Relaxed point defects in PbZrO3 (R3m)

Each is one defect in a periodic cell, named by the atoms that it adds and removes. Nearby atoms may have rearranged, and its site needn't be the most stable one. Unless it was free, the lattice is the bulk crystal's, which may come from another functional.

Pb in place of one O atom (O35Pb13Zr12, charge +2), loosely relaxed in r2SCAN:
60
Lattice="-5.9003 6.8131 -4.8891 2.9501 8.5163 4.8891 5.9003 6.8131 -4.8891" pbc="T T T"
Pb 0.131 10.341 -7.086
O 3.115 10.331 -6.815
O 1.352 12.522 -6.829
O 0.174 15.437 -6.832
O -2.724 10.333 -6.718
Zr 2.947 8.566 -5.784
Zr -0.025 13.687 -5.817
Zr -3.036 8.611 -5.724
Pb 2.88 11.851 -4.97
Pb -2.842 11.971 -4.854
Pb -5.768 7.011 -4.815
Pb 0.141 6.975 -4.776
O 2.776 16.895 -4.526
O -1.435 9.105 -4.38
O 4.489 9.222 -4.406
O 1.663 9.663 -4.429
O -0.318 11.974 -4.416
O -3.349 6.916 -4.336
O 2.625 6.998 -4.267
O -4.281 9.567 -4.281
O 1.389 14.249 -4.328
O -1.409 14.551 -4.315
O 1.881 19.477 -4.012
Pb 5.133 14.109 -3.553
Zr -2.916 5.149 -3.39
Zr -0.015 10.217 -3.356
Zr 5.868 10.368 -3.365
Zr 3.076 5.075 -3.315
Zr 2.561 15.452 -3.19
Pb 2.967 8.601 -2.453
Pb -0.162 13.575 -2.498
Pb -2.979 8.54 -2.404
O 0.311 8.431 -2.255
O 1.454 5.544 -2.077
O -1.673 6.183 -2.035
O 3.093 13.701 -2.029
O 4.199 6.168 -1.893
O -1.496 10.836 -1.945
O 4.363 10.875 -1.944
O 1.308 11.16 -1.894
O -2.933 13.667 -1.858
O 1.191 15.942 -1.895
O 4.165 16.313 -1.875
O 7.148 11.3 -1.815
Zr 0.149 6.7 -1.285
Pb 6.499 13.649 -1.272
Zr 2.974 12.008 -0.944
Zr -2.857 11.794 -0.772
Pb 5.794 10.229 -0.058
Pb 0.174 10.489 0.047
O -0.282 5.229 0.337
O 1.452 7.543 0.263
O 2.759 10.276 0.521
O -1.304 12.443 0.497
O 4.515 12.513 0.502
O 1.585 12.822 0.476
Zr 2.83 8.481 1.504
Pb 3.019 11.811 2.38
O 1.332 9.17 2.915
O 4.146 9.558 3.021

Pb in place of one O atom (O35Pb13Zr12, charge +1, atomic moments summing to 0.6 μB), relaxed in r2SCAN:
60
Lattice="-5.9003 6.8131 -4.8891 2.9501 8.5163 4.8891 5.9003 6.8131 -4.8891" pbc="T T T"
Pb 0.099 10.381 -7.039
O 3.151 10.344 -6.78
O 1.394 12.55 -6.802
O 0.169 15.419 -6.781
O -2.748 10.309 -6.728
Zr 2.931 8.588 -5.769
Zr -0.022 13.655 -5.8
Zr -3.048 8.581 -5.72
Pb -2.886 11.94 -4.895
Pb 3.043 11.959 -4.936
Pb 0.132 6.945 -4.796
O 2.693 16.891 -4.538
O -1.435 9.118 -4.379
O 4.488 9.148 -4.356
O 1.697 9.637 -4.351
O -0.355 11.97 -4.397
O -3.309 6.887 -4.345
O 2.648 6.955 -4.303
O 1.383 14.208 -4.277
O -1.412 14.562 -4.312
O -4.264 9.488 -4.249
O 1.884 19.488 -4.023
Pb 5.195 14.449 -3.659
Zr -2.936 5.136 -3.387
Zr 3.074 5.064 -3.368
Zr -0.002 10.208 -3.353
Zr 5.883 10.358 -3.394
Zr 2.549 15.449 -3.186
Pb 2.982 8.597 -2.463
Pb -0.19 13.538 -2.484
Pb -2.961 8.522 -2.402
O 0.252 8.48 -2.156
O 1.508 5.583 -2.094
O -1.666 6.169 -2.047
O 4.361 10.9 -1.976
O 1.325 11.243 -1.95
O 4.24 6.118 -1.911
O -1.486 10.864 -1.915
O 7.155 11.265 -1.855
O -2.962 13.651 -1.875
O 3.142 13.784 -1.938
O 1.189 15.936 -1.888
O 4.078 16.46 -1.781
Pb 6.378 13.554 -1.384
Zr 0.141 6.667 -1.283
Zr 2.971 12.024 -0.954
Zr -2.892 11.81 -0.769
Pb 5.782 10.181 -0.074
Pb 0.052 0.188 0.043
Pb 0.147 10.51 0.006
O -0.161 5.022 0.157
O 1.465 7.538 0.258
O 2.767 10.271 0.502
O -1.33 12.425 0.528
O 4.492 12.506 0.515
O 1.587 12.826 0.489
Zr 2.832 8.49 1.51
Pb 3.008 11.827 2.385
O 1.375 9.189 2.981
O 4.144 9.537 3.018
